Relaxed crystal structures

Cu2MgGeSe4 (Pc), relaxed in r2SCAN+rVV10:
{"group": "Pn", "cell": {"a": 7.897, "b": 6.903, "c": 6.561, "beta": 89.88}, "sites": [["Cu", "2a", 0.25, 0.3273, 0], ["Cu", "2a", -0.0006, 0.843, -0.0063], ["Mg", "2a", 0.7448, 0.3294, -0.0029], ["Ge", "2a", 0.4978, 0.8309, -0.0059], ["Se", "2a", 0.2493, 0.3204, 0.3644], ["Se", "2a", 0.7475, 0.3401, 0.3897], ["Se", "2a", 0.9859, 0.8484, 0.3601], ["Se", "2a", 0.51, 0.834, 0.3586]]}

Cu2BeGeSe4 (Pmn21), relaxed in r2SCAN+rVV10:
{"group": "Pmn2_1", "cell": {"a": 7.524, "b": 6.709, "c": 6.344}, "sites": [["Cu", "4b", 0.2499, 0.3288, 0], ["Be", "2a", 0, 0.8415, -0.0126], ["Ge", "2a", 0, 0.1557, 0.4908], ["Se", "4b", 0.2606, 0.3341, 0.3731], ["Se", "2a", 0, 0.8311, 0.3421], ["Se", "2a", 0, 0.1512, 0.8692]]}

Cu2MgSnS4 (Pmn21), relaxed in r2SCAN+rVV10:
{"group": "Pmn2_1", "cell": {"a": 7.742, "b": 6.635, "c": 6.351}, "sites": [["Cu", "4b", 0.2494, 0.329, 0], ["Mg", "2a", 0, 0.8304, -0.0038], ["Sn", "2a", 0, 0.1719, 0.497], ["S", "4b", 0.2488, 0.3504, 0.3594], ["S", "2a", 0, 0.8231, 0.3822], ["S", "2a", 0, 0.182, 0.8801]]}

Cu2MgSnS4 (Pm), relaxed in r2SCAN+rVV10:
{"group": "Pm", "cell": {"a": 6.378, "b": 3.715, "c": 6.202, "beta": 90.41}, "sites": [["Mg", "1a", 0, 0, 0], ["Sn", "1b", 0.5092, 0.5, 0.0267], ["Cu", "1a", 0.3286, 0, 0.5818], ["Cu", "1b", 0.8428, 0.5, 0.5825], ["S", "1a", 0.3277, 0, 0.2294], ["S", "1b", 0.8481, 0.5, 0.2252], ["S", "1a", 0.6688, 0, 0.7459], ["S", "1b", 0.1805, 0.5, 0.7465]]}
